Relaxed structures: Pnma La2TiO5(001) on Cmcm Gd3NbO7(100)

2 cells of La2TiO5(001) on 1 of Gd3NbO7(100), with [010] along [001]; the film is strained by −4.1% and −4.2% in the plane and +5.5% along its normal. The learned potential PET-MAD placed the film on the substrate, for up to three pairs of terminations. DFT then relaxed up to 6 Å on each side of the interface, with the rest of the substrate held and the rest of the film rigid, and the same atoms of each slab alone.

The strained slab of Pnma La2TiO5(001) alone (32 La, 80 O and 16 Ti atoms), relaxed in r2SCAN+rVV10:
128
Lattice="7.5122 0 0 0 10.5427 0 0 0 38.4" pbc="T T F"
O 3.56 10.357 6.811
O 7.314 10.357 6.811
La 1.681 1.314 7.015
La 5.437 1.315 7.017
O 3.558 2.037 8.273
O 7.316 2.037 8.273
Ti 3.559 9.843 8.654
Ti 7.315 9.843 8.654
O 1.681 10.351 8.714
O 5.437 10.352 8.715
O 3.559 8.091 8.937
O 7.315 8.09 8.937
La 1.681 6.777 9.946
La 5.437 6.776 9.945
O 3.559 5.42 10.067
O 7.315 5.42 10.067
O 3.558 0.055 10.453
O 7.315 0.055 10.453
La 1.681 1.591 10.553
La 5.437 1.59 10.555
O 3.559 2.788 11.47
O 7.315 2.788 11.47
Ti 3.559 4.54 11.758
Ti 7.315 4.54 11.758
O 1.681 5.082 11.8
O 5.437 5.082 11.8
O 1.681 7.989 11.932
O 5.437 7.988 11.931
La 3.559 9.428 12.503
La 7.315 9.428 12.503
O 1.681 0.422 12.771
O 5.437 0.423 12.771
O 3.559 4.948 13.615
O 7.315 4.948 13.615
La 1.68 6.487 13.907
La 5.436 6.487 13.907
O 3.559 7.874 14.44
O 7.315 7.874 14.44
O 3.559 0.179 14.643
O 7.315 0.179 14.643
Ti 1.681 0.72 14.668
Ti 5.437 0.72 14.668
O 1.68 2.397 15.141
O 5.436 2.397 15.141
La 3.557 3.748 15.854
La 7.313 3.748 15.854
O 1.681 5.171 15.977
O 5.437 5.171 15.977
O 1.681 10.44 16.422
O 5.437 10.44 16.422
La 3.558 9.018 16.544
La 7.314 9.018 16.544
O 1.681 7.668 17.257
O 5.437 7.668 17.257
Ti 1.683 5.992 17.732
Ti 5.439 5.992 17.732
O 3.56 5.452 17.759
O 7.316 5.452 17.759
O 3.56 2.609 17.958
O 7.316 2.609 17.958
La 1.68 1.217 18.487
La 5.436 1.217 18.487
O 3.559 10.223 18.779
O 7.315 10.223 18.779
O 1.681 5.702 19.616
O 5.437 5.702 19.616
La 3.558 4.166 19.906
La 7.314 4.166 19.906
O 1.679 2.775 20.432
O 5.435 2.775 20.432
O 1.682 10.472 20.635
O 5.438 10.472 20.635
Ti 3.559 9.93 20.661
Ti 7.316 9.93 20.661
O 3.56 8.252 21.131
O 7.316 8.252 21.131
La 1.682 6.904 21.856
La 5.438 6.904 21.856
O 3.559 5.479 21.978
O 7.316 5.479 21.978
O 3.56 0.205 22.421
O 7.316 0.205 22.421
La 1.682 1.631 22.539
La 5.438 1.631 22.539
O 3.559 2.979 23.26
O 7.316 2.979 23.26
Ti 3.558 4.657 23.732
Ti 7.314 4.657 23.732
O 1.681 5.199 23.757
O 5.437 5.199 23.757
O 1.677 8.042 23.966
O 5.433 8.042 23.966
La 3.558 9.438 24.492
La 7.314 9.438 24.492
O 1.681 0.428 24.783
O 5.437 0.428 24.783
O 3.558 4.963 25.617
O 7.315 4.963 25.617
La 1.679 6.499 25.906
La 5.436 6.499 25.906
O 3.557 7.95 26.476
O 7.313 7.95 26.476
O 3.558 0.305 26.585
O 7.314 0.305 26.585
Ti 1.68 0.848 26.635
Ti 5.436 0.848 26.635
O 1.679 2.6 26.886
O 5.435 2.6 26.886
La 3.557 3.769 27.855
La 7.313 3.769 27.855
O 1.679 5.281 27.913
O 5.435 5.281 27.913
O 1.681 10.508 28.31
O 5.438 10.508 28.31
La 3.558 9.164 28.474
La 7.314 9.164 28.474
O 1.68 7.798 29.376
O 5.436 7.798 29.376
O 3.558 5.559 29.659
O 7.314 5.559 29.659
Ti 1.679 6.061 29.717
Ti 5.435 6.061 29.717
O 1.681 3.371 30.159
O 5.437 3.371 30.159
La 3.558 4.11 31.409
La 7.314 4.11 31.409
O 1.68 5.614 31.569
O 5.436 5.614 31.569

The interface (30 Gd, 32 La, 10 Nb, 150 O and 16 Ti atoms), relaxed in r2SCAN+rVV10:
238
Lattice="7.5122 0 0 0 10.5427 0 0 0 56" pbc="T T F"
O 7.463 9.856 6.585
Gd 6.602 8.081 6.824
Gd 1.891 3.355 6.924
O 3.684 4.6 6.909
O 7.458 4.152 7.07
O 0.633 6.842 7.667
O 1.923 1.734 8.232
O 5.644 6.01 8.412
O 5.418 8.884 8.353
Gd 0.153 0.171 8.544
Nb 0.011 5.308 8.581
Nb 3.892 5.193 8.679
O 5.669 1.207 8.774
O 1.929 4.581 8.756
O 1.945 9.504 8.931
Gd 3.875 10.472 8.928
O 3.493 6.618 9.891
O 4.106 3.902 9.976
O 7.315 3.943 10.04
Gd 1.867 2.825 10.294
O 0.08 6.518 10.252
Gd 5.645 7.71 10.254
Gd 5.763 2.407 10.536
Gd 1.73 8.036 10.461
O 0.343 1.33 10.825
O 3.476 1.3 10.789
O 4.107 9.238 10.849
O 7.185 9.268 10.79
Nb 0 0 12.258
Nb 3.756 0 12.258
O 5.634 0.698 12.258
O 5.634 3.838 12.258
O 1.878 3.906 12.258
Gd 0 5.271 12.258
Gd 3.756 5.271 12.258
O 5.634 6.637 12.258
O 1.878 6.705 12.258
O 1.878 9.845 12.258
O 0.239 1.304 13.718
O 3.517 1.304 13.718
O 3.995 9.238 13.718
O 7.274 9.238 13.718
Gd 5.634 2.444 13.983
Gd 1.878 8.098 13.983
Gd 1.878 2.827 14.248
Gd 5.634 7.716 14.248
O 3.995 3.967 14.514
O 7.274 3.967 14.514
O 0.239 6.576 14.514
O 3.517 6.576 14.514
Gd 0 0 15.973
Gd 3.756 0 15.973
O 1.878 1.433 15.973
O 5.634 1.366 15.973
O 1.878 4.574 15.973
Nb 0 5.271 15.973
Nb 3.756 5.271 15.973
O 5.634 5.969 15.973
O 5.634 9.11 15.973
O 1.878 9.177 15.973
O 3.995 3.967 17.433
O 7.274 3.967 17.433
O 0.239 6.576 17.433
O 3.517 6.576 17.433
Gd 1.878 2.827 17.698
Gd 5.634 7.716 17.698
Gd 5.634 2.444 17.963
Gd 1.878 8.098 17.963
O 0.239 1.304 18.228
O 3.517 1.304 18.228
O 3.995 9.238 18.228
O 7.274 9.238 18.228
Gd 0.026 5.251 19.452
O 1.895 6.613 19.592
O 5.62 6.554 19.619
Nb 3.744 0.012 19.676
Nb 7.509 0.019 19.677
O 5.629 0.702 19.726
O 1.868 9.812 19.689
O 5.769 3.741 19.793
O 1.796 3.784 19.793
Gd 3.727 5.159 19.82
O 3.433 1.231 21.147
O 4.022 9.173 21.108
O 7.192 9.199 21.079
O 0.277 1.22 21.254
Gd 1.877 8.01 21.334
Gd 5.515 2.394 21.596
Gd 5.606 7.626 21.595
O 0.192 6.41 21.663
O 3.912 3.947 21.842
O 3.532 6.553 21.816
Gd 1.923 2.739 22.018
O 7.175 3.577 22.679
Gd 7.435 10.392 23.12
Nb 0.014 5.322 23.185
O 5.645 5.964 23.196
O 1.704 9.129 23.184
Gd 3.708 10.171 23.224
O 1.862 4.822 23.31
Nb 3.767 5.319 23.416
O 5.434 1.125 23.478
O 5.85 8.831 23.532
O 2.326 1.379 23.755
O 4.137 3.877 24.527
O 7.507 6.029 24.944
O 3.73 6.504 24.936
Gd 5.729 7.452 25.279
Gd 3.906 1.838 25.446
O 3.945 9.882 25.5
O 2.211 3.006 26.591
O 5.544 3.023 26.698
La 0.092 4.425 26.741
La 3.755 4.829 26.852
O 6.071 8.962 26.974
O 5.766 6.074 27.266
O 1.88 9.119 27.273
Ti 3.707 9.617 27.268
O 3.81 0.788 27.743
O 1.774 5.773 27.714
Ti 0.133 9.575 27.689
O 0.063 0.739 28.096
La 1.974 2.094 28.819
La 5.687 2.08 28.837
O 0.068 3.498 28.949
O 3.838 3.542 28.995
O 3.97 8.687 28.961
O 0.066 8.735 29.3
La 1.992 7.234 29.391
La 5.759 7.173 29.352
O 3.874 6.083 30.34
O 0.102 6.074 30.433
O 1.963 3.762 30.724
O 5.727 3.788 30.72
Ti 0.103 4.331 30.707
Ti 3.851 4.338 30.706
O 2.003 0.794 30.876
O 5.707 0.797 30.915
La 0.093 9.948 31.438
La 3.862 9.909 31.385
O 1.979 8.426 31.693
O 5.728 8.417 31.69
O 0.095 3.869 32.527
O 3.851 3.869 32.527
La 1.972 2.329 32.818
La 5.728 2.329 32.818
O 0.094 0.943 33.351
O 3.851 0.943 33.351
Ti 1.973 8.097 33.579
Ti 5.729 8.097 33.579
O 0.094 8.637 33.555
O 3.851 8.637 33.555
O 1.972 6.42 34.053
O 5.728 6.42 34.053
La 0.093 5.069 34.765
La 3.849 5.069 34.765
O 1.972 3.646 34.889
O 5.728 3.646 34.889
O 1.972 8.919 35.333
O 5.729 8.919 35.333
La 0.093 10.342 35.456
La 3.85 10.342 35.456
O 1.972 1.149 36.169
O 5.728 1.149 36.169
Ti 1.974 2.824 36.643
Ti 5.73 2.824 36.643
O 0.095 3.365 36.67
O 3.851 3.365 36.67
O 0.096 6.207 36.87
O 3.852 6.207 36.87
La 1.972 7.6 37.398
La 5.728 7.6 37.398
O 0.094 9.136 37.691
O 3.851 9.136 37.691
O 1.973 3.115 38.528
O 5.729 3.115 38.528
La 0.094 4.651 38.818
La 3.85 4.651 38.818
O 1.97 6.042 39.344
O 5.727 6.042 39.344
O 1.973 8.887 39.547
O 5.729 8.887 39.547
Ti 0.095 9.43 39.572
Ti 3.851 9.43 39.572
O 0.095 0.565 40.043
O 3.851 0.565 40.043
La 1.974 1.912 40.768
La 5.73 1.912 40.768
O 0.095 3.337 40.889
O 3.851 3.337 40.889
O 0.095 8.612 41.332
O 3.851 8.612 41.332
La 1.973 7.186 41.451
La 5.729 7.186 41.451
O 0.095 5.837 42.172
O 3.851 5.837 42.172
Ti 0.094 4.16 42.644
Ti 3.85 4.16 42.644
O 1.973 3.618 42.668
O 5.729 3.618 42.668
O 1.969 0.775 42.878
O 5.725 0.775 42.878
La 0.093 9.922 43.404
La 3.849 9.922 43.404
O 1.972 8.389 43.695
O 5.728 8.389 43.695
O 0.094 3.793 44.512
O 3.85 3.793 44.512
La 1.971 2.282 44.81
La 5.727 2.282 44.81
O 0.093 0.872 45.331
O 3.85 0.872 45.331
Ti 1.973 7.948 45.502
Ti 5.729 7.948 45.502
O 0.094 8.492 45.517
O 3.85 8.492 45.517
O 1.972 6.199 45.709
O 5.729 6.199 45.709
La 0.094 5.135 46.759
La 3.85 5.135 46.759
O 1.972 3.598 47.006
O 5.728 3.598 47.006
O 1.972 8.691 47.294
O 5.728 8.691 47.294
La 0.094 10.151 47.478
La 3.85 10.151 47.478
O 1.973 1.07 48.049
O 5.729 1.07 48.049
Ti 1.975 2.722 48.573
Ti 5.731 2.722 48.573
O 0.098 6.237 48.671
O 3.854 6.237 48.671
O 0.096 3.024 49.028
O 3.852 3.024 49.028
La 1.97 7.623 49.387
La 5.727 7.623 49.387
O 0.093 8.973 49.52
O 3.849 8.973 49.52

The strained slab of Pnma La2TiO5(001) alone (32 La, 80 O and 16 Ti atoms), relaxed in r2SCAN+rVV10:
128
Lattice="7.5122 0 0 0 10.5427 0 0 0 35.84" pbc="T T F"
O 1.961 3.276 6.508
O 5.717 3.284 6.509
La 0.084 4.654 6.662
La 3.836 4.653 6.661
O 5.718 9.31 6.877
O 1.962 9.214 7.083
O 1.96 6.02 7.321
O 5.716 6.007 7.409
Ti 0.041 9.533 7.445
Ti 3.883 9.533 7.445
O 0.063 0.627 8.03
O 3.86 0.627 8.028
La 1.961 2.073 8.53
La 5.717 2.124 8.544
O 0.098 3.549 8.739
O 3.825 3.549 8.739
O 3.944 8.63 8.996
O 7.492 8.63 8.996
La 1.962 7.227 9.191
La 5.718 6.985 9.423
O 0.201 6.046 10.305
O 3.723 6.046 10.305
O 1.961 3.666 10.52
O 5.718 3.894 10.481
Ti 0.12 4.296 10.524
Ti 3.802 4.296 10.524
O 1.961 0.801 10.702
O 5.718 0.869 10.714
La 0.081 9.969 11.197
La 3.842 9.969 11.197
O 5.718 8.435 11.508
O 1.961 8.465 11.499
O 0.084 3.864 12.334
O 3.84 3.864 12.334
La 1.961 2.324 12.626
La 5.717 2.324 12.626
O 0.083 0.938 13.159
O 3.839 0.938 13.159
Ti 1.962 8.092 13.387
Ti 5.718 8.092 13.387
O 0.083 8.632 13.362
O 3.839 8.632 13.362
O 1.961 6.415 13.86
O 5.717 6.415 13.86
La 0.082 5.064 14.573
La 3.838 5.064 14.573
O 1.961 3.641 14.696
O 5.717 3.641 14.696
O 1.961 8.914 15.14
O 5.718 8.914 15.14
La 0.082 10.337 15.263
La 3.838 10.337 15.263
O 1.961 1.144 15.976
O 5.717 1.144 15.976
Ti 1.963 2.819 16.451
Ti 5.719 2.819 16.451
O 0.084 3.36 16.478
O 3.84 3.36 16.478
O 0.084 6.202 16.677
O 3.841 6.202 16.677
La 1.961 7.595 17.206
La 5.717 7.595 17.206
O 0.083 9.131 17.498
O 3.839 9.131 17.498
O 1.962 3.109 18.335
O 5.718 3.109 18.335
La 0.083 4.645 18.625
La 3.839 4.645 18.625
O 1.959 6.036 19.151
O 5.715 6.036 19.151
O 1.962 8.882 19.354
O 5.718 8.882 19.354
Ti 0.084 9.425 19.38
Ti 3.84 9.425 19.38
O 0.084 0.56 19.85
O 3.84 0.56 19.85
La 1.963 1.907 20.575
La 5.719 1.907 20.575
O 0.084 3.332 20.697
O 3.84 3.332 20.697
O 0.084 8.607 21.14
O 3.84 8.607 21.14
La 1.962 7.181 21.258
La 5.718 7.181 21.258
O 0.084 5.832 21.979
O 3.84 5.832 21.979
O 1.961 3.613 22.476
O 5.718 3.613 22.476
Ti 0.082 4.155 22.451
Ti 3.839 4.155 22.451
O 1.958 0.77 22.685
O 5.714 0.77 22.685
La 0.082 9.917 23.211
La 3.838 9.917 23.211
O 1.961 8.383 23.502
O 5.717 8.383 23.502
O 0.083 3.788 24.32
O 3.839 3.788 24.32
La 1.96 2.277 24.618
La 5.716 2.277 24.618
O 0.082 0.867 25.139
O 3.838 0.867 25.139
Ti 1.962 7.943 25.31
Ti 5.718 7.943 25.31
O 0.083 8.487 25.325
O 3.839 8.487 25.325
O 1.961 6.193 25.516
O 5.718 6.193 25.516
La 0.083 5.13 26.566
La 3.839 5.13 26.566
O 1.961 3.593 26.814
O 5.717 3.593 26.814
O 1.961 8.685 27.101
O 5.717 8.685 27.101
La 0.082 10.146 27.286
La 3.839 10.146 27.286
O 1.961 1.065 27.857
O 5.718 1.065 27.857
Ti 1.964 2.717 28.381
Ti 5.72 2.717 28.381
O 0.087 6.231 28.478
O 3.843 6.231 28.478
O 0.085 3.018 28.835
O 3.841 3.018 28.835
La 1.959 7.618 29.195
La 5.715 7.618 29.195
O 0.082 8.968 29.328
O 3.838 8.968 29.328

The interface (30 Gd, 32 La, 10 Nb, 150 O and 16 Ti atoms), relaxed in r2SCAN+rVV10:
238
Lattice="7.5122 0 0 0 10.5427 0 0 0 56" pbc="T T F"
Gd 1.883 7.858 7.125
Gd 1.874 3.069 7.229
O 3.886 3.815 7.412
O 7.38 3.822 7.407
O 0.397 6.562 7.468
O 3.361 6.551 7.457
O 1.871 1.453 8.514
Nb 3.816 5.159 8.722
Nb 7.456 5.162 8.725
O 1.882 9.184 8.744
O 5.632 9.16 8.73
O 1.878 4.507 8.873
O 5.635 5.748 8.868
O 5.635 1.259 9.021
Gd 3.902 10.514 9.165
Gd 7.367 10.515 9.165
O 7.34 3.948 10.334
O 3.928 3.95 10.337
O 0.206 6.558 10.275
O 3.548 6.56 10.271
Gd 5.634 7.624 10.341
Gd 1.879 2.866 10.539
Gd 5.634 2.575 10.735
Gd 1.879 7.939 10.759
O 0.304 1.277 11.02
O 3.45 1.277 11.019
O 4.032 9.232 11.032
O 7.236 9.232 11.031
Nb 0 0 12.491
Nb 3.756 0 12.491
O 5.634 0.698 12.491
O 5.634 3.838 12.491
O 1.878 3.906 12.491
Gd 0 5.271 12.491
Gd 3.756 5.271 12.491
O 5.634 6.637 12.491
O 1.878 6.705 12.491
O 1.878 9.845 12.491
O 0.239 1.304 13.95
O 3.517 1.304 13.95
O 3.995 9.238 13.95
O 7.274 9.238 13.95
Gd 5.634 2.444 14.215
Gd 1.878 8.098 14.215
Gd 1.878 2.827 14.481
Gd 5.634 7.716 14.481
O 3.995 3.967 14.746
O 7.274 3.967 14.746
O 0.239 6.576 14.746
O 3.517 6.576 14.746
Gd 0 0 16.206
Gd 3.756 0 16.206
O 1.878 1.433 16.206
O 5.634 1.366 16.206
O 1.878 4.574 16.206
Nb 0 5.271 16.206
Nb 3.756 5.271 16.206
O 5.634 5.969 16.206
O 5.634 9.11 16.206
O 1.878 9.177 16.206
O 3.995 3.967 17.665
O 7.274 3.967 17.665
O 0.239 6.576 17.665
O 3.517 6.576 17.665
Gd 1.878 2.827 17.93
Gd 5.634 7.716 17.93
Gd 5.634 2.444 18.196
Gd 1.878 8.098 18.196
O 0.239 1.304 18.461
O 3.517 1.304 18.461
O 3.995 9.238 18.461
O 7.274 9.238 18.461
Gd 3.777 5.246 19.831
Nb 0.04 0.007 19.879
Nb 3.789 0.007 19.932
O 5.625 0.721 19.912
O 1.875 3.924 19.892
O 5.67 3.878 19.856
Gd 0.024 5.312 19.956
O 5.608 6.691 19.972
O 1.97 6.751 19.974
O 1.88 9.829 19.959
O 0.203 1.342 21.299
O 3.448 1.357 21.353
O 7.188 9.284 21.375
O 4.019 9.34 21.477
Gd 5.601 2.529 21.599
Gd 1.932 8.108 21.761
Gd 1.87 2.873 21.953
O 7.347 3.986 22.034
O 4.026 4.091 21.997
Gd 5.611 7.732 22.008
O 0.262 6.634 22.097
O 3.566 6.785 22.504
Gd 7.354 0.023 23.241
O 2.03 4.661 23.426
O 5.507 1.327 23.52
Nb 0.223 5.257 23.498
O 5.785 5.825 23.458
Gd 3.366 0.255 23.604
O 1.568 1.446 23.627
Nb 3.865 5.199 23.64
O 1.67 9.263 23.74
O 5.83 8.883 24.054
O 4.368 3.768 24.8
O 7.442 3.898 24.852
O 0.554 6.323 25.131
Gd 5.993 7.067 25.339
Gd 5.997 2.419 25.407
O 3.947 6.177 25.424
O 3.082 0.415 25.91
La 0.989 9.433 26.228
O 6.535 0.432 26.266
O 2.397 4.293 26.671
Ti 0.581 4.683 26.694
Ti 4.235 4.734 26.803
O 6.128 5.284 26.815
La 4.617 9.535 26.874
O 6.618 8.218 27.105
O 2.647 8.341 27.193
O 4.711 2.95 27.308
O 0.248 2.971 27.256
La 2.523 2.012 27.733
La 6.406 1.547 28.529
O 0.791 5.459 28.462
O 0.942 0.254 28.563
O 4.127 5.431 28.562
O 4.215 0.482 28.709
La 6.3 6.672 28.865
La 2.503 7.194 29.145
O 4.67 8.301 29.318
O 0.403 8.05 29.908
Ti 0.672 9.783 30.174
Ti 4.399 9.866 30.166
O 6.323 10.448 30.205
O 2.51 2.76 30.264
O 2.565 9.553 30.308
O 6.319 2.893 30.44
La 0.701 4.242 30.841
La 4.381 4.205 30.827
O 6.28 5.702 31.165
O 2.561 5.755 31.181
O 0.673 10.316 31.997
O 4.429 10.316 31.997
La 2.55 1.313 32.288
La 6.307 1.313 32.288
O 0.673 2.699 32.821
O 4.429 2.699 32.821
O 0.673 5.548 33.025
O 4.429 5.548 33.025
Ti 2.552 6.088 33.049
Ti 6.308 6.088 33.049
O 2.551 7.765 33.523
O 6.307 7.765 33.523
La 0.672 9.116 34.235
La 4.428 9.116 34.235
O 2.551 10.539 34.358
O 6.307 10.539 34.358
O 2.551 5.266 34.803
O 6.308 5.266 34.803
La 0.672 3.843 34.925
La 4.428 3.843 34.925
O 2.551 2.494 35.639
O 6.307 2.494 35.639
O 0.674 0.278 36.14
O 4.43 0.278 36.14
Ti 2.553 0.818 36.113
Ti 6.309 0.818 36.113
O 0.674 7.978 36.34
O 4.431 7.978 36.34
La 2.551 6.585 36.868
La 6.307 6.585 36.868
O 0.673 5.049 37.161
O 4.429 5.049 37.161
O 2.552 0.528 37.998
O 6.308 0.528 37.998
La 0.672 9.534 38.288
La 4.429 9.534 38.288
O 2.549 8.143 38.813
O 6.306 8.143 38.813
Ti 0.674 4.755 39.042
Ti 4.43 4.755 39.042
O 2.552 5.298 39.017
O 6.308 5.298 39.017
O 0.674 3.077 39.513
O 4.43 3.077 39.513
La 2.553 1.73 40.238
La 6.309 1.73 40.238
O 0.674 0.305 40.359
O 4.43 0.305 40.359
O 0.674 5.573 40.802
O 4.43 5.573 40.802
La 2.552 6.999 40.921
La 6.308 6.999 40.921
O 0.674 8.348 41.642
O 4.43 8.348 41.642
O 2.551 0.024 42.138
O 6.308 0.024 42.138
Ti 0.672 10.025 42.114
Ti 4.428 10.025 42.114
O 2.548 2.867 42.348
O 6.304 2.867 42.348
La 0.672 4.263 42.873
La 4.428 4.263 42.873
O 2.551 5.796 43.165
O 6.307 5.796 43.165
O 0.673 10.392 43.982
O 4.429 10.392 43.982
La 2.55 1.36 44.28
La 6.306 1.36 44.28
O 0.672 2.77 44.801
O 4.428 2.77 44.801
O 0.673 5.692 44.987
O 4.429 5.692 44.987
Ti 2.552 6.237 44.972
Ti 6.308 6.237 44.972
O 2.551 7.987 45.179
O 6.308 7.987 45.179
La 0.673 9.05 46.229
La 4.429 9.05 46.229
O 2.551 0.044 46.476
O 6.307 0.044 46.476
O 2.551 5.494 46.764
O 6.307 5.494 46.764
La 0.672 4.034 46.948
La 4.429 4.034 46.948
O 2.551 2.572 47.519
O 6.308 2.572 47.519
Ti 2.554 0.921 48.043
Ti 6.31 0.921 48.043
O 0.677 7.948 48.141
O 4.433 7.948 48.141
O 0.675 0.619 48.498
O 4.431 0.619 48.498
La 2.549 6.562 48.857
La 6.306 6.562 48.857
O 0.672 5.212 48.99
O 4.428 5.212 48.99
